Relaxed structures from a DFT study of a free-standing (111) film of 5 cation layers cut from monoclinic (P21/c) Hf0.5Zr0.5O2; Hf and Zr in alternate planes, with 4 × (O replaced by 2 F) on each face per 49 Å² cell

They can include metastable forms, forms that only their symmetry keeps from distorting, and reference structures, such as a clean host or a free molecule. Many lattices were held, and may come from another functional. Learned potentials proposed many of the starting structures, and made any amorphous part.

A film (16 F, 10 Hf, 32 O and 10 Zr atoms), relaxed in r2SCAN+rVV10:
68
Lattice="7.2949 0 0 -3.1298 6.7151 0 0 0 29.3" pbc="T T F"
F 4.732 0.767 6.995
F 1.726 1.898 7.037
F 3.911 4.355 7.343
F -0.98 5.846 7.703
F -0.915 2.765 8.142
F 1.573 5.208 8.119
F -0.127 0.295 8.262
Zr 1.732 1.001 8.701
Zr 5.172 0.646 8.84
F 3.635 2.133 8.76
Hf -0.243 4.426 9.015
Hf 3.249 4.202 9.116
O 1.378 3.101 9.456
O 5.181 4.45 9.763
O 0.136 6.604 9.769
O 2.838 5.885 10.175
O 5.693 1.715 10.528
O 1.106 0.887 10.795
O 3.334 3.247 11.09
O -0.075 4.358 11.171
Zr 5.272 3.406 11.647
Zr 1.413 2.867 11.662
Hf 6.541 0.235 11.838
Hf -0.476 6.438 11.857
O -2.386 5.504 12.3
O 1.484 6.619 12.436
O -0.458 2.193 12.716
O 2.338 1.421 12.969
O 1.892 3.945 13.355
O 4.678 3.232 13.685
O -0.399 5.516 13.803
O 3.455 6.68 14.049
Zr 1.556 5.68 14.388
Zr -2.312 5.23 14.522
Hf 2.806 2.518 14.651
Hf 6.234 2.051 14.754
O 4.317 1.067 15.096
O 0.899 2.199 15.307
O 3.105 4.49 15.509
O -1.346 3.783 15.804
O -1.818 6.302 16.199
O 0.95 5.543 16.448
O 6.291 1.142 16.689
O 2.885 2.253 16.854
Zr 4.357 0.75 17.262
Zr 0.963 1.308 17.309
Hf 2.548 4.354 17.542
Hf -0.919 4.852 17.509
O 0.617 3.43 17.974
O 4.484 4.474 18.072
O 2.51 0.104 18.355
O 2.173 6.087 18.598
F 5.05 1.966 18.899
O 0.358 1.203 19.374
O 2.653 3.274 19.395
O -0.82 4.619 19.705
Zr 0.771 3.301 20.158
Zr 4.495 3.716 20.229
Hf 5.867 0.296 20.418
Hf -1.223 6.691 20.442
O 4.263 5.688 20.544
F 3.829 0.773 20.625
F 1.544 5.021 20.942
F -1.144 2.463 21.007
F 1.481 1.8 21.462
F 3.785 3.32 21.938
F -0.86 5.865 22.116
F 5.911 0.273 22.305

A film (16 F, 10 Hf, 32 O and 10 Zr atoms), relaxed in r2SCAN+rVV10:
68
Lattice="7.2949 0 0 -3.1298 6.7151 0 0 0 30.9" pbc="T T F"
F 0.919 2.015 6.992
F 2.586 3.55 8.653
F -0.364 3.889 8.85
Zr 1.004 2.261 8.856
F 6.415 1.571 9.346
F 0.907 5.93 9.307
F 1.643 0.538 9.451
F 3.382 5.802 9.484
F 3.911 2.128 10.091
Zr 5.15 0.472 10.584
Hf 3.317 4.094 10.626
Hf -0.209 4.831 10.712
O 1.271 3.394 10.826
O 5.235 4.308 11.115
O 0.253 6.581 11.582
O 2.829 5.752 11.827
O 5.699 1.641 12.114
O 3.324 3.203 12.53
O 1.07 0.927 12.572
O -0.145 4.332 12.799
Zr 1.4 2.844 13.216
Zr 5.275 3.366 13.237
Hf 6.587 0.206 13.461
Hf -0.497 6.496 13.519
O -2.392 5.426 13.862
O 1.491 6.648 14.084
O -0.496 2.205 14.319
O 2.401 1.495 14.581
O 1.88 3.948 14.929
O 4.671 3.226 15.262
O -0.416 5.557 15.44
O 3.495 6.675 15.643
Zr 1.557 5.681 15.974
Zr -2.312 5.21 16.129
Hf 2.806 2.538 16.265
Hf 6.23 2.044 16.355
O 4.322 1.075 16.708
O 0.897 2.195 16.904
O 3.102 4.496 17.107
O -1.357 3.77 17.403
O -1.831 6.289 17.808
O 0.946 5.54 18.048
O 6.293 1.132 18.291
O 2.881 2.253 18.462
Zr 4.356 0.746 18.863
Zr 0.961 1.302 18.909
Hf 2.542 4.354 19.147
Hf -0.922 4.849 19.112
O 0.613 3.426 19.575
O 4.48 4.467 19.672
O 2.508 0.099 19.955
O 2.171 6.085 20.201
F 5.05 1.963 20.499
O 0.356 1.201 20.974
O 2.648 3.274 20.997
O -0.823 4.616 21.304
Zr 0.767 3.298 21.759
Zr 4.493 3.714 21.828
Hf 5.864 0.293 22.021
Hf -1.225 6.688 22.041
O 4.261 5.686 22.145
F 3.826 0.773 22.223
F 1.539 5.021 22.539
F -1.147 2.461 22.61
F 1.479 1.797 23.061
F 3.778 3.317 23.534
F -0.86 5.86 23.713
F 5.907 0.27 23.908

A film (16 F, 10 Hf, 32 O and 10 Zr atoms), relaxed in r2SCAN+rVV10:
68
Lattice="7.2949 0 0 -3.1298 6.7151 0 0 0 29.2" pbc="T T F"
F 4.745 0.775 7.017
F 1.74 1.916 7.07
F 3.925 4.36 7.366
F -0.965 5.858 7.73
F 1.589 5.215 8.14
F -0.896 2.776 8.161
F -0.112 0.303 8.284
Zr 1.746 1.009 8.729
F 3.651 2.139 8.785
Zr 5.187 0.652 8.862
Hf -0.227 4.434 9.039
Hf 3.264 4.208 9.14
O 1.393 3.111 9.484
O 5.197 4.457 9.785
O 0.153 6.612 9.794
O 2.851 5.89 10.199
O 5.712 1.722 10.548
O 1.123 0.895 10.82
O 3.351 3.252 11.114
O -0.06 4.367 11.195
Zr 1.429 2.879 11.69
Zr 5.289 3.413 11.668
Hf 6.556 0.241 11.86
Hf -0.457 6.446 11.881
O -2.369 5.511 12.323
O 1.499 6.635 12.464
O -0.443 2.2 12.739
O 2.349 1.429 12.995
O 1.906 3.959 13.379
O 4.695 3.243 13.704
O -0.381 5.522 13.829
O 3.475 6.688 14.069
Zr 1.569 5.699 14.426
Zr -2.297 5.237 14.537
Hf 2.826 2.525 14.668
Hf 6.249 2.053 14.774
O 4.338 1.088 15.125
O 0.914 2.212 15.332
O 3.123 4.502 15.521
O -1.342 3.782 15.833
O -1.781 6.315 16.213
O 0.966 5.542 16.484
O 6.33 1.107 16.699
O 2.888 2.268 16.869
Zr 4.397 0.806 17.341
Zr 0.98 1.311 17.32
Hf 2.535 4.341 17.537
Hf -0.897 4.873 17.513
O 0.592 3.415 18.003
O 4.48 4.502 18.077
O 2.533 0.13 18.396
O 2.155 6.025 18.653
O 5.009 1.864 19.003
O 0.367 1.132 19.422
O 2.629 3.279 19.393
O -0.849 4.661 19.71
Zr 4.564 3.543 20.079
Zr 0.775 3.342 20.187
Hf 5.792 0.391 20.324
F 4.193 5.644 20.436
Hf 1.917 0.026 20.454
F 3.787 0.702 20.86
F 1.495 5.004 21.031
F -1.056 2.52 21.08
F 1.538 1.844 21.464
F 3.863 3.399 21.838
F -1.163 5.805 22.102
F 6.18 0.269 22.183
